Relaxed point defects in CaBCBeN (P4/mbm)

Each is one defect in a periodic cell, named by the atoms that it adds and removes. Nearby atoms may have rearranged, and its site needn't be the most stable one. Unless it was free, the lattice is the bulk crystal's, which may come from another functional.

One interstitial C atom (B16Be16C17Ca16N16, charge -1, atomic moments summing to 0.5 μB), relaxed in r2SCAN:
81
Lattice="5.4289 5.4289 -7.1424 5.4289 -5.4289 -7.1424 -5.4289 5.4289 -7.1424" pbc="T T T"
Ca 5.373 5.392 -19.521
N 3.642 6.347 -17.858
Be 6.12 3.395 -17.807
N 4.504 3.632 -17.828
Be 3.396 4.742 -17.841
Ca 2.741 2.766 -16.163
C 1.922 0.788 -15.006
B 3.477 0.735 -14.266
B 8.916 0.731 -14.266
C 7.286 0.851 -14.267
B 0.841 1.876 -14.266
C 4.57 1.866 -14.266
B 6.189 1.949 -14.267
C 0.923 3.528 -14.266
B 4.691 3.465 -14.267
C 6.316 3.568 -14.267
C 3.595 4.564 -14.266
B 1.987 4.651 -14.266
B 3.483 6.179 -14.267
C 1.868 6.286 -14.267
B 0.762 7.382 -14.267
C 0.847 9.001 -14.266
C 1.922 0.788 -13.527
Ca 5.406 -0.009 -12.441
Ca 2.741 2.766 -12.37
Ca 0.029 5.408 -12.426
Be 6.113 -2.033 -10.741
N 4.503 -1.795 -10.685
N 7.217 -0.92 -10.69
Be 2.028 0.687 -10.699
Be 7.461 0.687 -10.7
N 6.36 1.792 -10.688
Be -0.679 2.026 -10.664
Be 4.752 2.02 -10.67
Be 6.12 3.395 -10.725
N -0.926 3.633 -10.707
N 4.504 3.632 -10.705
N 1.788 4.508 -10.697
Be -2.032 4.744 -10.743
Be 3.396 4.742 -10.691
Be 2.032 6.115 -10.69
N -1.78 6.347 -10.746
N 3.643 6.347 -10.676
N 0.931 7.221 -10.702
Be -0.677 7.449 -10.72
N 1.79 -0.928 -10.637
Be 3.397 -0.685 -10.649
N 3.649 0.918 -10.646
N 0.923 1.797 -10.557
Be 0.685 3.395 -10.65
Ca 2.733 -2.733 -8.956
Ca 0.025 0 -8.954
Ca 5.457 -0.022 -8.964
Ca -2.709 2.74 -8.958
Ca 5.372 5.394 -9.011
Ca 2.721 2.675 -8.944
Ca -0.025 5.419 -8.949
C 4.612 -3.633 -7.123
B 4.735 -2.015 -7.123
C 3.626 -0.901 -7.123
B 1.985 -0.776 -7.124
B 3.502 0.713 -7.123
C 1.874 0.83 -7.125
C -0.847 1.836 -7.124
C 4.579 1.822 -7.123
B 0.773 1.939 -7.124
B 4.679 3.448 -7.123
B -0.743 3.452 -7.124
C 0.887 3.555 -7.125
C -1.814 4.53 -7.124
C 3.582 4.543 -7.123
B -3.451 4.669 -7.125
B 1.971 4.653 -7.124
Ca 2.73 -2.731 -5.293
Ca 0.024 0 -5.295
Ca -2.711 2.739 -5.291
Ca 2.719 2.677 -5.304
N 0.923 1.797 -3.693
N 1.791 -0.928 -3.61
Be -0.679 2.026 -3.587
Be 2.028 0.687 -3.55

One interstitial Ca atom (B16Be16C16Ca17N16, charge +2), loosely relaxed in r2SCAN:
81
Lattice="5.4289 5.4289 -7.1424 5.4289 -5.4289 -7.1424 -5.4289 5.4289 -7.1424" pbc="T T T"
Ca 5.422 5.385 -19.611
Be 6.099 3.384 -17.873
N 4.482 3.621 -17.899
Be 3.371 4.736 -17.923
N 3.612 6.348 -17.899
Ca 2.688 2.693 -16.186
Ca 8.138 2.698 -16.186
Ca 5.415 5.42 -16.184
B 6.188 1.919 -14.454
B 4.636 3.471 -14.455
C 4.552 1.835 -14.425
C 6.272 3.553 -14.417
B 0.738 7.373 -14.366
C 0.847 8.984 -14.399
B 3.448 0.729 -14.34
B 8.879 0.73 -14.265
C 1.834 0.843 -14.319
C 7.258 0.847 -14.255
B 0.734 1.943 -14.307
C 0.847 3.554 -14.294
C 3.566 4.542 -14.253
B 1.945 4.66 -14.267
B 3.448 6.162 -14.264
C 1.844 6.262 -14.268
Ca 5.386 -0.226 -12.464
Ca 2.493 2.666 -12.467
Ca -0.028 5.435 -12.467
Ca 2.674 8.137 -12.469
Ca 5.399 2.681 -12.289
N 3.659 0.937 -10.818
N 1.784 4.473 -10.751
Be 2.027 6.085 -10.78
N 3.642 6.317 -10.752
N 0.916 7.201 -10.755
Be 6.107 -2.061 -10.736
N 4.489 -1.812 -10.737
N 1.783 -0.928 -10.723
N 7.184 -0.927 -10.746
Be 3.393 -0.691 -10.738
Be 2.028 0.678 -10.739
N 0.911 1.778 -10.74
Be -0.688 2.001 -10.742
Be 0.654 3.392 -10.74
N -0.944 3.615 -10.742
Be -2.06 4.715 -10.74
N -1.814 6.321 -10.733
Be -0.7 7.438 -10.733
Be 7.426 0.685 -10.631
Be 3.4 4.706 -10.631
N 6.33 1.786 -10.311
N 4.498 3.606 -10.311
Be 4.691 1.969 -10.182
Be 6.137 3.422 -10.194
Ca -0.022 5.398 -9.042
Ca 5.466 -0.147 -8.942
Ca -2.602 2.646 -8.948
Ca 2.568 2.747 -8.946
C 4.549 1.834 -7.264
C 4.549 -3.594 -7.15
B 4.661 -1.983 -7.163
C 3.561 -0.883 -7.175
B 1.947 -0.768 -7.195
B 3.45 0.731 -7.204
C 1.832 0.842 -7.178
B 0.734 1.943 -7.164
B -0.768 3.446 -7.163
B 4.659 3.446 -7.225
C -1.865 4.547 -7.176
B -3.483 4.658 -7.201
C -0.878 1.833 -7.148
C 0.845 3.556 -7.15
C 3.551 4.556 -7.127
B 1.947 4.657 -7.125
Ca 2.891 -2.704 -5.325
Ca 0.013 0.177 -5.323
Ca 2.721 2.682 -5.326
N 1.74 -0.972 -3.664
Be 2.006 0.654 -3.596
N 0.909 1.774 -3.597
Be -0.708 2.021 -3.596
Ca -0.067 0.108 -1.801

One interstitial Be atom (B16Be17C16Ca16N16, charge +2), relaxed in r2SCAN:
81
Lattice="5.4289 5.4289 -7.1424 5.4289 -5.4289 -7.1424 -5.4289 5.4289 -7.1424" pbc="T T T"
Ca 5.291 5.451 -19.609
Be 6.169 3.454 -18.027
N 4.573 3.699 -17.861
Be 3.423 4.767 -17.822
N 3.638 6.383 -17.836
Ca 2.742 2.727 -16.133
C 4.597 1.881 -14.351
C 0.867 9.006 -14.35
B 8.908 0.764 -14.305
C 7.302 0.88 -14.313
B 6.209 1.987 -14.335
B 4.705 3.491 -14.337
C 0.886 3.586 -14.267
C 6.315 3.597 -14.341
C 3.599 4.587 -14.317
B 1.984 4.695 -14.306
B 3.48 6.192 -14.307
C 1.864 6.3 -14.319
B 0.759 7.395 -14.336
B 3.52 0.804 -14.236
B 0.756 1.991 -14.199
C 1.883 0.862 -14.068
Be 2.734 0.016 -12.553
Ca 5.599 0.007 -12.466
Ca 2.724 2.88 -12.468
Ca 2.737 8.003 -12.468
Ca 0.011 5.447 -12.422
N 1.862 -0.849 -11.242
N 3.599 0.877 -11.249
Be 4.721 2.003 -10.885
Be 3.46 -0.718 -10.809
Be 2.001 0.746 -10.808
N 7.252 -0.927 -10.69
Be 7.467 0.688 -10.679
N 6.317 1.757 -10.716
Be 6.093 3.379 -10.681
N 4.468 3.594 -10.724
N -0.917 3.655 -10.655
N 1.785 4.541 -10.681
Be 3.403 4.747 -10.674
Be -2.018 4.761 -10.702
Be 2.058 6.138 -10.675
N 3.677 6.344 -10.682
N -1.754 6.38 -10.698
N 0.993 7.291 -10.725
Be -0.632 7.506 -10.681
Be 6.139 -2.024 -10.643
Be -0.677 2.052 -10.644
Be 0.69 3.424 -10.639
N 4.526 -1.785 -10.525
N 0.936 1.813 -10.521
Ca -2.707 2.73 -8.99
Ca 0.015 5.451 -8.985
Ca 2.765 -2.729 -8.942
Ca -0.013 0.049 -8.944
Ca 5.477 -0.021 -8.942
Ca 2.697 2.758 -8.94
C 4.577 1.86 -7.196
B 4.684 3.47 -7.192
C 3.591 4.578 -7.169
B 1.984 4.694 -7.161
C 4.586 -3.567 -7.125
B 4.693 -1.947 -7.127
C 3.597 -0.849 -7.132
B 1.982 -0.736 -7.147
B 3.481 0.764 -7.147
C 1.866 0.877 -7.133
C -0.851 1.872 -7.124
B 0.771 1.976 -7.128
B -0.722 3.466 -7.058
C 0.877 3.596 -7.126
B -3.484 4.655 -7.096
C -1.847 4.596 -6.925
Ca 2.725 -2.695 -5.281
Ca 0.022 0.007 -5.279
Ca 2.734 2.722 -5.282
N 1.787 -0.925 -3.551
Be 2.051 0.695 -3.559
N 0.95 1.801 -3.512
Be -0.657 2.032 -3.497
Ca 0.019 0.006 -1.842

One interstitial B atom (B17Be16C16Ca16N16, charge +3), loosely relaxed in r2SCAN:
81
Lattice="5.4289 5.4289 -7.1424 5.4289 -5.4289 -7.1424 -5.4289 5.4289 -7.1424" pbc="T T T"
Ca 5.304 5.409 -19.559
N 4.516 3.65 -17.876
Be 6.119 3.404 -17.811
Be 3.409 4.76 -17.815
N 3.624 6.377 -17.838
Ca 2.739 2.762 -16.186
B 3.577 0.868 -14.388
C 4.632 1.914 -14.442
B 6.242 2.005 -14.356
B 4.725 3.529 -14.36
B 8.934 0.773 -14.293
C 7.325 0.896 -14.317
C 0.903 3.603 -14.274
C 6.325 3.611 -14.293
C 3.614 4.612 -14.328
B 2.004 4.715 -14.321
B 3.488 6.216 -14.298
C 1.875 6.318 -14.322
B 0.769 7.406 -14.303
B 0.772 2.025 -14.159
C 0.887 9.028 -14.227
C 1.935 0.887 -14.005
B 3.038 0.311 -12.878
Ca 5.662 -0.068 -12.452
Ca 2.649 2.945 -12.457
Ca 0.005 5.444 -12.422
Ca 2.693 8.018 -12.416
N 3.508 0.787 -11.564
Be 4.671 1.953 -11.017
Be 3.383 -0.767 -10.837
Be 1.953 0.669 -10.837
N 6.245 1.693 -10.763
N 4.404 3.521 -10.757
N -1.79 6.342 -10.757
Be 6.131 -2.04 -10.654
N 4.53 -1.776 -10.652
N 7.241 -0.936 -10.667
Be 7.451 0.676 -10.675
N 0.947 1.817 -10.651
Be -0.684 2.044 -10.662
Be 6.041 3.327 -10.676
Be 0.676 3.415 -10.652
N 1.775 4.53 -10.666
Be -2.044 4.734 -10.698
Be 3.39 4.731 -10.671
Be 2.051 6.123 -10.667
N 3.672 6.329 -10.687
N 0.947 7.234 -10.728
Be -0.675 7.461 -10.741
N 1.805 -0.905 -10.618
N -0.931 3.643 -10.613
Ca 2.763 -2.666 -8.967
Ca 0.05 0.049 -8.971
Ca -2.7 2.734 -8.983
Ca 0.049 5.448 -9.04
Ca 5.503 -0.036 -8.92
Ca 2.686 2.783 -8.92
B 3.494 0.775 -7.153
C 4.594 1.876 -7.21
B 4.695 3.483 -7.161
C 3.608 4.588 -7.172
B 2.003 4.716 -7.175
C 4.617 -3.563 -7.11
B 4.705 -1.942 -7.123
C 3.61 -0.84 -7.112
B 1.999 -0.716 -7.106
C 1.874 0.891 -7.118
C -0.848 1.903 -7.109
B 0.774 1.99 -7.123
C 0.894 3.614 -7.132
B -0.688 3.481 -7.014
B -3.467 4.674 -6.999
C -1.827 4.643 -6.854
Ca 2.716 -2.716 -5.286
Ca 0.001 0.002 -5.283
Ca 2.733 2.715 -5.279
Be 2.026 0.667 -3.557
N 1.744 -0.968 -3.508
N 0.939 1.785 -3.477
Be -0.663 2.026 -3.519
Ca 0.022 0.013 -1.837

N in place of one C atom (B16Be16C15Ca16N17, charge +1), loosely relaxed in r2SCAN:
80
Lattice="5.4289 5.4289 -7.1424 5.4289 -5.4289 -7.1424 -5.4289 5.4289 -7.1424" pbc="T T T"
Ca 5.433 5.424 -19.557
Be 6.111 3.401 -17.854
N 3.643 6.35 -17.871
N 4.5 3.633 -17.841
Be 3.399 4.746 -17.848
Ca 2.739 2.696 -16.176
Ca 5.431 5.422 -16.136
Ca 2.706 8.144 -16.136
B 3.476 0.758 -14.283
B 8.908 0.764 -14.285
C 1.86 0.903 -14.286
C 7.295 0.869 -14.286
C 4.58 1.846 -14.285
B 0.75 1.965 -14.288
B 6.193 1.965 -14.285
B 4.668 3.448 -14.283
N 0.855 3.57 -14.285
C 6.297 3.579 -14.285
C 3.536 4.526 -14.283
B 1.932 4.646 -14.288
C 1.808 6.249 -14.285
B 3.435 6.151 -14.283
B 0.734 7.382 -14.284
C 0.865 9.011 -14.285
Ca 5.432 0.003 -12.44
Ca 2.743 2.693 -12.394
Ca 5.428 5.42 -12.433
Ca -0.023 5.457 -12.391
Ca 2.705 8.144 -12.434
N 1.788 4.511 -10.759
Be 6.113 -2.026 -10.715
N 4.503 -1.792 -10.716
N 1.786 -0.919 -10.709
N 7.217 -0.918 -10.669
Be 3.395 -0.688 -10.726
Be 2.029 0.684 -10.698
Be 7.463 0.688 -10.706
N 3.643 0.921 -10.714
N 0.931 1.799 -10.712
N 6.356 1.795 -10.699
Be -0.681 2.03 -10.709
Be 4.748 2.031 -10.715
Be 0.685 3.403 -10.712
Be 6.111 3.401 -10.715
N -0.925 3.637 -10.715
N 4.5 3.633 -10.728
Be -2.034 4.741 -10.702
Be 3.399 4.746 -10.723
Be 2.034 6.117 -10.722
N -1.786 6.35 -10.714
N 3.643 6.35 -10.702
N 0.926 7.223 -10.727
Be -0.681 7.46 -10.714
Ca 2.711 -2.711 -9.011
Ca 5.411 0.027 -9.037
Ca 2.712 2.721 -8.986
Ca 0.007 5.427 -8.987
C 4.593 -3.549 -7.142
B 4.682 -1.963 -7.143
C 3.62 -0.851 -7.142
B 1.975 -0.754 -7.143
B 3.472 0.764 -7.142
C 1.857 0.854 -7.143
C -0.884 1.832 -7.141
C 4.56 1.867 -7.143
B 0.745 1.951 -7.145
B -0.763 3.459 -7.144
B 4.68 3.479 -7.141
C 0.856 3.57 -7.141
C -1.859 4.574 -7.142
C 3.586 4.586 -7.141
B -3.466 4.686 -7.142
B 1.963 4.679 -7.144
Ca 2.71 -2.711 -5.274
Ca 2.718 2.718 -5.299
N 1.786 -0.919 -3.573
Be 2.029 0.684 -3.587
N 0.931 1.799 -3.576
Be -0.681 2.03 -3.577
Ca 0.006 -0.003 -1.87

N in place of one Ca atom (B16Be16C16Ca15N17, charge +1), loosely relaxed in r2SCAN:
80
Lattice="5.4289 5.4289 -7.1424 5.4289 -5.4289 -7.1424 -5.4289 5.4289 -7.1424" pbc="T T T"
Be 6.062 3.482 -17.948
Be 3.462 4.773 -17.931
N 3.625 6.372 -17.786
N 4.466 3.598 -17.711
Ca 2.745 2.749 -16.175
Ca 8.066 2.783 -16.212
B 8.713 0.441 -14.373
C 7.229 0.817 -14.372
B 3.492 0.731 -14.328
C 1.888 0.853 -14.281
C 4.57 1.842 -14.283
B 6.178 1.948 -14.292
C 0.832 3.545 -14.286
B 4.683 3.459 -14.276
C 6.306 3.557 -14.263
C 3.579 4.538 -14.255
B 1.972 4.671 -14.298
C 1.847 6.246 -14.298
B 0.76 7.353 -14.32
C 0.852 8.967 -14.338
B 3.467 6.139 -14.249
B 0.853 1.943 -14.083
N -0.317 1.582 -12.914
Ca 5.416 -0.027 -12.465
Ca 8.138 2.712 -12.389
Ca 5.432 5.414 -12.41
Ca 2.679 8.154 -12.421
Ca 2.736 2.748 -12.342
Ca 0.053 5.49 -12.316
Be -0.56 1.89 -11.015
N -0.903 3.61 -10.87
Be 6.136 -2.041 -10.762
N 7.236 -0.928 -10.837
Be 1.984 0.646 -10.782
Be 7.483 0.672 -10.76
N 3.649 0.912 -10.849
N 6.353 1.775 -10.766
Be 4.744 2.03 -10.8
Be -2.005 4.713 -10.77
N 0.944 7.253 -10.801
N 4.528 -1.79 -10.698
Be 3.4 -0.688 -10.735
Be 6.123 3.378 -10.722
N 4.509 3.639 -10.735
N -1.753 6.319 -10.676
Be -0.665 7.464 -10.65
N 1.823 -0.949 -10.615
Be 0.681 3.383 -10.624
N 1.781 4.532 -10.65
Be 3.392 4.746 -10.605
Be 2.041 6.135 -10.643
N 1.002 1.827 -10.485
N 3.657 6.353 -10.511
Ca -0.01 0.031 -9.106
Ca 5.46 0.071 -9.139
Ca -2.609 2.662 -9.058
Ca 2.691 2.61 -9.017
Ca 5.479 5.348 -9.026
Ca -0.044 5.386 -8.986
C 3.506 4.389 -7.288
B 4.826 -1.529 -7.16
C 3.559 -0.922 -7.151
B 4.68 3.388 -7.186
B 1.901 4.58 -7.208
B 1.938 -0.745 -7.128
C 1.853 0.841 -7.09
B 3.433 0.762 -7.114
C -0.877 1.819 -7.056
C 4.574 1.79 -7.15
B 0.729 1.929 -7.099
B -0.792 3.424 -7.107
C 0.821 3.525 -7.137
C -1.874 4.54 -7.144
B -3.496 4.654 -7.108
C 4.583 -4.15 -6.836
Ca 2.76 2.714 -5.259
N 1.803 -0.943 -3.581
Be 2.063 0.668 -3.557
N 0.95 1.775 -3.536
Be -0.667 2.03 -3.493

N in place of one Ca atom (B16Be16C16Ca15N17, charge -1), loosely relaxed in r2SCAN:
80
Lattice="5.4289 5.4289 -7.1424 5.4289 -5.4289 -7.1424 -5.4289 5.4289 -7.1424" pbc="T T T"
Be 6.057 3.464 -17.951
Be 3.464 4.763 -17.946
N 3.634 6.356 -17.779
N 4.462 3.581 -17.712
Ca 8.042 2.749 -16.186
Ca 2.733 2.737 -16.143
C 7.171 0.806 -14.368
B 3.487 0.731 -14.316
B 8.704 0.663 -14.273
C 1.91 0.856 -14.317
C 4.552 1.849 -14.288
B 6.134 1.945 -14.299
B 4.668 3.467 -14.267
C 0.86 3.572 -14.298
C 6.289 3.559 -14.255
B 1.95 4.673 -14.289
B 3.464 6.154 -14.253
C 1.853 6.283 -14.311
B 0.76 7.397 -14.335
C 0.864 8.999 -14.348
C 3.569 4.551 -14.242
B 0.963 2.001 -13.99
N -0.177 1.566 -13.081
Ca 5.426 -0.034 -12.443
Ca 8.075 2.706 -12.351
Ca 0.025 5.415 -12.433
Ca 5.435 5.396 -12.418
Ca 2.677 8.157 -12.441
Ca 2.784 2.753 -12.316
Be -0.526 1.785 -11.15
N -0.913 3.58 -10.974
Be 6.134 -2.056 -10.751
N 7.233 -0.946 -10.83
Be 1.996 0.628 -10.768
N 3.658 0.893 -10.818
Be -1.999 4.696 -10.79
N 0.938 7.233 -10.824
N 4.523 -1.812 -10.723
Be 3.405 -0.706 -10.705
Be 7.489 0.653 -10.71
N 6.363 1.768 -10.687
Be 4.756 2 -10.718
Be 0.657 3.352 -10.657
N 4.496 3.618 -10.665
Be 2.024 6.109 -10.698
N -1.755 6.3 -10.683
Be -0.669 7.442 -10.676
N 1.823 -0.971 -10.598
Be 6.111 3.376 -10.638
N 1.77 4.505 -10.646
Be 3.388 4.737 -10.585
N 3.645 6.341 -10.567
N 1.002 1.803 -10.504
Ca -0.017 0.035 -9.098
Ca -2.573 2.641 -9.057
Ca 5.455 0.001 -9.025
Ca 2.675 2.632 -8.974
Ca -0.025 5.387 -8.987
B 4.702 -1.939 -7.242
C 3.587 -0.899 -7.233
B 1.953 -0.775 -7.156
B 3.478 0.74 -7.151
C 4.567 1.847 -7.156
B 4.691 3.489 -7.154
C -1.836 4.532 -7.164
C 3.534 4.544 -7.233
B 1.923 4.603 -7.199
C 1.866 0.823 -7.095
C -0.867 1.816 -7.061
B 0.749 1.911 -7.084
B -0.757 3.421 -7.113
C 0.86 3.509 -7.105
B -3.464 4.671 -7.138
C 4.355 -3.607 -6.906
Ca 2.773 2.708 -5.288
N 1.8 -0.957 -3.565
Be 2.061 0.652 -3.529
N 0.943 1.757 -3.524
Be -0.675 2.015 -3.516
Ca 0.035 -0.022 -1.793

N in place of one Ca atom (B16Be16C16Ca15N17, charge -3), loosely relaxed in r2SCAN:
80
Lattice="5.4289 5.4289 -7.1424 5.4289 -5.4289 -7.1424 -5.4289 5.4289 -7.1424" pbc="T T T"
Be 6.072 3.449 -17.903
Be 3.465 4.759 -17.922
N 4.472 3.583 -17.686
N 3.63 6.351 -17.745
Ca 2.724 2.707 -16.093
Ca 8.1 2.741 -16.123
B 8.839 0.673 -14.353
B 3.45 0.728 -14.301
C 1.88 0.806 -14.318
C 7.248 0.813 -14.332
C 4.563 1.832 -14.286
B 6.167 1.931 -14.283
B 4.673 3.452 -14.258
C 0.851 3.576 -14.342
B 1.938 4.648 -14.285
C 1.862 6.274 -14.297
B 0.776 7.382 -14.324
C 0.87 8.976 -14.338
C 6.296 3.552 -14.239
C 3.575 4.54 -14.242
B 3.47 6.151 -14.25
B 0.73 1.893 -14.066
N -0.304 1.755 -12.955
Ca 5.435 -0.034 -12.461
Ca 2.628 2.685 -12.428
Ca 0.017 5.383 -12.43
Ca 5.42 5.394 -12.417
Ca 2.681 8.143 -12.448
Be -0.535 1.806 -11.194
N 7.241 -0.943 -10.865
Be 1.997 0.623 -10.759
N 3.648 0.883 -10.831
Be 4.739 2.004 -10.779
N -0.92 3.63 -10.76
N 0.928 7.228 -10.827
Be 6.138 -2.048 -10.741
N 4.531 -1.809 -10.66
Be 3.411 -0.711 -10.689
Be 7.485 0.663 -10.734
N 6.351 1.761 -10.725
Be 6.123 3.371 -10.696
N 4.497 3.609 -10.728
Be -2.02 4.721 -10.743
Be 2.02 6.11 -10.698
N -1.784 6.33 -10.706
Be -0.679 7.442 -10.678
N 1.833 -0.978 -10.568
Be 0.648 3.358 -10.59
N 1.771 4.503 -10.639
Be 3.391 4.723 -10.648
N 3.639 6.337 -10.64
N 1.006 1.804 -10.516
Ca -0.027 0.045 -9.083
Ca -2.562 2.652 -9.061
Ca 5.459 0.016 -8.999
Ca 2.711 2.644 -8.983
Ca -0.038 5.388 -8.958
C 4.481 -3.572 -7.203
B 4.668 -1.939 -7.226
C 3.576 -0.857 -7.151
C 4.576 1.835 -7.151
B 4.7 3.469 -7.154
C 3.564 4.53 -7.218
B 1.956 4.618 -7.186
B 1.95 -0.769 -7.116
B 3.477 0.747 -7.118
C 1.853 0.838 -7.075
C -0.861 1.814 -7.061
B 0.754 1.927 -7.086
B -0.757 3.433 -7.106
C 0.867 3.529 -7.125
C -1.831 4.52 -7.127
B -3.468 4.659 -7.131
Ca 2.821 -2.752 -5.306
Ca 2.763 2.724 -5.294
N 1.79 -0.94 -3.581
Be 2.039 0.666 -3.557
N 0.933 1.772 -3.546
Be -0.676 2.011 -3.519
Ca 0.046 -0.014 -1.75

N in place of one Ca atom (B16Be16C16Ca15N17, charge -5), loosely relaxed in r2SCAN:
80
Lattice="5.4289 5.4289 -7.1424 5.4289 -5.4289 -7.1424 -5.4289 5.4289 -7.1424" pbc="T T T"
Be 6.017 3.466 -17.96
Be 3.431 4.754 -17.931
N 3.604 6.348 -17.868
N 4.419 3.563 -17.71
Ca 8.081 2.763 -16.164
Ca 2.654 2.701 -16.079
Ca 5.43 5.402 -16.141
C 1.908 0.762 -14.473
B 3.463 0.702 -14.384
B 0.786 7.382 -14.353
C 0.881 8.966 -14.384
B 8.876 0.728 -14.317
C 7.253 0.812 -14.331
C 4.574 1.823 -14.341
B 6.175 1.918 -14.312
B 4.686 3.446 -14.293
C 6.302 3.545 -14.261
C 0.864 3.582 -14.309
C 3.588 4.545 -14.268
B 1.947 4.66 -14.295
B 3.487 6.16 -14.251
C 1.882 6.286 -14.322
B 0.697 1.78 -13.854
Ca 5.383 -0.011 -12.468
Ca 2.737 2.729 -12.523
Ca 2.658 8.194 -12.466
Ca 0.018 5.343 -12.449
Ca 5.426 5.39 -12.395
N 0.745 1.636 -12.33
Be -0.434 1.74 -11.079
Be 1.623 0.825 -11.049
N 3.549 0.998 -10.914
N -0.928 3.642 -10.888
Be 6.079 -2.021 -10.756
N 7.196 -0.936 -10.816
Be 4.704 2.04 -10.773
Be -2.032 4.727 -10.799
Be 1.999 6.105 -10.755
N 0.901 7.227 -10.843
N 4.448 -1.742 -10.723
N 1.722 -0.908 -10.673
Be 3.271 -0.575 -10.741
Be 7.453 0.666 -10.747
N 6.319 1.762 -10.696
Be 0.662 3.285 -10.656
Be 6.121 3.383 -10.659
N 4.518 3.658 -10.711
N 1.771 4.482 -10.696
Be 3.381 4.734 -10.651
N -1.812 6.331 -10.707
N 3.602 6.358 -10.705
Be -0.706 7.43 -10.67
N 0.819 1.844 -9.9
Ca -2.481 2.631 -9.091
Ca 5.424 -0.015 -8.992
Ca 2.685 2.595 -8.976
Ca -0.002 5.326 -8.994
C 4.508 -3.591 -7.252
B 4.699 -2.026 -7.243
C 3.595 -0.89 -7.177
C 4.585 1.82 -7.152
B 4.698 3.466 -7.158
C -1.794 4.494 -7.204
C 3.573 4.536 -7.189
B -3.437 4.631 -7.238
B 1.97 4.619 -7.153
B 1.972 -0.784 -7.084
B 3.492 0.715 -7.095
B 0.774 1.908 -7.062
B -0.722 3.414 -7.084
C 1.871 0.812 -6.979
C -0.842 1.804 -7.014
C 0.888 3.524 -7.042
Ca 2.817 -2.775 -5.305
Ca 2.758 2.707 -5.295
N 1.788 -0.938 -3.611
Be 2.008 0.674 -3.541
N 0.884 1.792 -3.539
Be -0.732 2.046 -3.546
Ca 0.004 0.05 -1.697

N in place of one Ca atom (B16Be16C16Ca15N17, charge -2, atomic moments summing to 0.7 μB), loosely relaxed in r2SCAN:
80
Lattice="5.4289 5.4289 -7.1424 5.4289 -5.4289 -7.1424 -5.4289 5.4289 -7.1424" pbc="T T T"
Be 6.065 3.458 -17.92
Be 3.46 4.753 -17.929
N 3.628 6.345 -17.765
N 4.465 3.576 -17.694
Ca 8.077 2.743 -16.158
Ca 2.724 2.724 -16.118
C 7.225 0.819 -14.353
C 0.866 8.983 -14.353
B 3.462 0.731 -14.322
B 8.791 0.67 -14.299
C 1.894 0.825 -14.344
C 4.556 1.843 -14.291
B 6.153 1.94 -14.295
B 4.669 3.457 -14.261
C 0.851 3.579 -14.298
B 1.945 4.661 -14.275
C 1.858 6.279 -14.299
B 0.768 7.388 -14.336
C 6.291 3.556 -14.248
C 3.567 4.544 -14.236
B 3.467 6.153 -14.249
B 0.818 1.936 -14.059
N -0.187 1.671 -12.949
Ca 5.425 -0.036 -12.459
Ca 2.684 2.701 -12.389
Ca 8.147 2.694 -12.416
Ca 0.028 5.409 -12.428
Ca 5.427 5.393 -12.411
Ca 2.678 8.152 -12.448
Be -0.529 1.8 -11.159
N 7.236 -0.947 -10.857
N -0.913 3.591 -10.91
Be 6.136 -2.054 -10.757
N 3.648 0.887 -10.834
Be 4.741 2.003 -10.758
Be -2.006 4.701 -10.786
N 0.935 7.236 -10.834
N 4.527 -1.81 -10.699
Be 3.406 -0.709 -10.705
Be 1.997 0.631 -10.739
Be 7.481 0.655 -10.73
N 6.352 1.76 -10.715
Be 6.116 3.371 -10.67
N 4.495 3.613 -10.712
Be 2.024 6.115 -10.693
N -1.763 6.306 -10.701
Be -0.673 7.438 -10.676
N 1.825 -0.97 -10.573
Be 0.657 3.358 -10.623
N 1.767 4.51 -10.637
Be 3.389 4.73 -10.621
N 3.643 6.339 -10.594
N 1.003 1.807 -10.474
Ca -0.03 0.037 -9.081
Ca -2.577 2.636 -9.062
Ca 5.453 0.005 -9.008
Ca 2.696 2.655 -8.973
Ca -0.029 5.393 -8.96
B 4.689 -1.924 -7.189
C 3.578 -0.877 -7.199
C 4.57 1.84 -7.164
B 4.696 3.476 -7.156
C -1.84 4.524 -7.161
C 3.55 4.537 -7.216
B 1.941 4.618 -7.193
B -3.47 4.663 -7.153
B 1.95 -0.771 -7.131
B 3.475 0.743 -7.145
C 1.859 0.832 -7.081
C -0.863 1.817 -7.058
B 0.751 1.922 -7.079
B -0.759 3.431 -7.112
C 0.862 3.526 -7.117
C 4.46 -3.595 -7.019
Ca 2.764 2.716 -5.295
N 1.8 -0.954 -3.58
Be 2.053 0.654 -3.542
N 0.941 1.763 -3.535
Be -0.674 2.011 -3.521
Ca 0.031 -0.006 -1.763
